Relaxed surfaces of AsS2BrZn4 (I-4)

Miller indices refer to the conventional cell with roughly a = 5.6 Å, c = 11.1 Å. A slab's termination, or an adsorbate's site, needn't be the most stable one. Unless it was free, the lattice is the bulk crystal's, which may come from another functional.

A (102) slab (6 As, 6 Br, 12 S and 24 Zn atoms), relaxed in r2SCAN with the first 16 atoms held:
48
Lattice="5.6179 0 0 0 15.8092 0 0 0 24.245" pbc="T T F"
Zn 1.567 15.797 10.922
S 2.809 1.956 11.131
As 2.809 5.908 11.131
Zn 1.242 7.675 11.137
Br 2.809 9.861 11.131
Zn 1.252 12.053 11.118
S 2.809 13.813 11.131
Zn 1.557 3.917 11.347
Zn 4.376 5.896 12.898
Zn 4.061 2.152 13.094
S 0 3.912 13.107
S 0 7.864 13.107
As 0 11.816 13.107
Zn 4.051 13.584 13.113
Br 0 15.769 13.107
Zn 4.366 9.825 13.323
As 2.946 9.855 6.695
S 2.951 2.049 7.12
S 2.874 6.013 7.102
Br 2.79 13.869 7.188
Zn 2.049 4.032 7.598
Zn 1.772 8.011 7.609
Zn 1.651 0.3 7.662
Zn 1.656 11.494 7.688
Zn 4.33 9.837 8.633
Br 0.016 3.969 9.103
Zn 3.992 6.252 9.097
Zn 4.074 1.818 9.15
S 0.009 7.936 9.153
S 5.581 11.81 9.17
As 5.562 15.795 9.188
Zn 4.331 13.777 9.296
S 2.723 9.803 15.008
Zn 1.484 11.816 14.957
As 2.818 1.927 15.078
Zn 1.249 3.691 15.139
Br 2.868 5.893 15.114
S 2.771 13.777 15.096
Zn 1.124 8.013 15.195
Zn 1.579 15.78 15.43
Zn 4.561 14.004 16.446
Zn 4.242 9.222 16.533
Zn 4.609 1.934 16.586
Zn 4.927 5.873 16.856
S 0.137 3.824 17.139
Br 5.589 11.88 17.081
S 0.067 15.763 17.158
As 0.272 7.923 17.454

A (100) slab (4 As, 4 Br, 8 S and 16 Zn atoms), relaxed in r2SCAN:
32
Lattice="5.6179 0 0 0 11.1215 0 0 0 24.8706" pbc="T T F"
Zn 4.524 1.378 7.779
As 0.302 10.733 7.84
S 5.596 5.643 8.273
Br 2.848 8.312 8.259
S 2.909 2.731 8.395
Zn 1.786 4.6 8.885
Zn 1.624 0.904 9.331
Zn 4.413 9.843 9.536
Zn 4.321 4.385 9.699
Zn 1.262 7.128 9.683
As 2.714 5.621 11.035
S 2.906 11.052 11.026
Br 0.041 2.697 11.094
S 5.579 8.414 11.057
Zn 4.442 6.799 12.245
Zn 1.294 9.878 12.237
Zn 3.984 1.238 12.625
Zn 1.515 4.317 12.634
As 0.095 0.06 13.835
S 2.848 2.854 13.813
S 5.52 5.492 13.845
Br 2.768 8.258 13.777
Zn 1.547 1.567 15.188
Zn 4.105 9.946 15.172
Zn 4.014 4.282 15.335
Zn 1.185 6.465 15.54
Zn 1.023 10.161 15.986
S 5.518 8.292 16.476
S 2.831 0.082 16.598
Br 5.579 2.751 16.611
As 2.507 5.172 17.03
Zn 3.903 6.939 17.091

A (101) slab (3 As, 3 Br, 6 S and 12 Zn atoms), relaxed in r2SCAN with the first 10 atoms held:
24
Lattice="5.6179 0 0 -2.809 6.2299 0 0 0 28.2848" pbc="T T F"
Br 0 1.215 11.286
Zn 1.242 5.375 11.984
As 2.809 3.697 12.54
Zn 1.557 1.877 13.376
S 0 6.179 13.793
Zn -1.242 4.246 14.219
S 0 2.43 15.047
Zn 4.061 0.757 15.593
Br 2.809 4.912 16.3
Zn 1.242 2.842 16.999
As -2.594 6.097 7.094
Zn 4.279 1.406 7.725
Zn 1.78 4.655 8.499
S 2.719 2.477 8.848
Zn 1.433 0.445 9.108
S 0.011 4.952 9.969
Zn 4.093 3.257 10.645
As 2.859 1.213 17.556
Zn -1.169 5.693 18.569
S 0.011 3.658 18.807
Zn 4.394 1.663 19.353
Zn 1.835 4.208 20.05
S -2.729 6.16 20.161
Br 2.944 2.48 21.272

A (103) slab (4 As, 4 Br, 8 S and 16 Zn atoms), relaxed in r2SCAN with the first 11 atoms held:
32
Lattice="5.6179 0 0 -2.809 10.0963 0 0 0 25.8948" pbc="T T F"
S 2.809 3.781 10.838
Zn 1.567 5.767 11.021
S 2.809 7.657 11.611
Zn 1.557 9.538 12.207
As 0 1.436 12.385
Zn 4.051 3.168 12.736
Br 0 5.312 13.158
Zn -1.557 7.464 13.575
S 0 9.188 13.932
Zn 1.567 1.078 14.115
S 2.809 2.968 14.705
Br 2.859 4.619 6.951
S 2.924 8.467 7.708
Zn 1.702 6.555 7.871
S 0.035 2.25 8.424
Zn 4.827 0.208 8.535
Zn 4.287 4.047 8.932
As -0.049 6.037 9.324
Zn -1.511 7.858 9.597
Br 0.007 10.007 10.062
Zn 1.118 2.222 10.431
Zn 1.527 4.849 15.16
As 2.771 6.841 15.472
Zn 1.238 8.601 15.847
Br 0.065 0.662 16.338
Zn 3.897 2.83 16.77
S -0.112 4.589 16.879
Zn -1.1 6.795 16.998
S 0.169 8.402 17.902
Zn 2.121 0.372 17.983
Zn 1.313 3.518 18.171
As 3.054 2.29 18.978
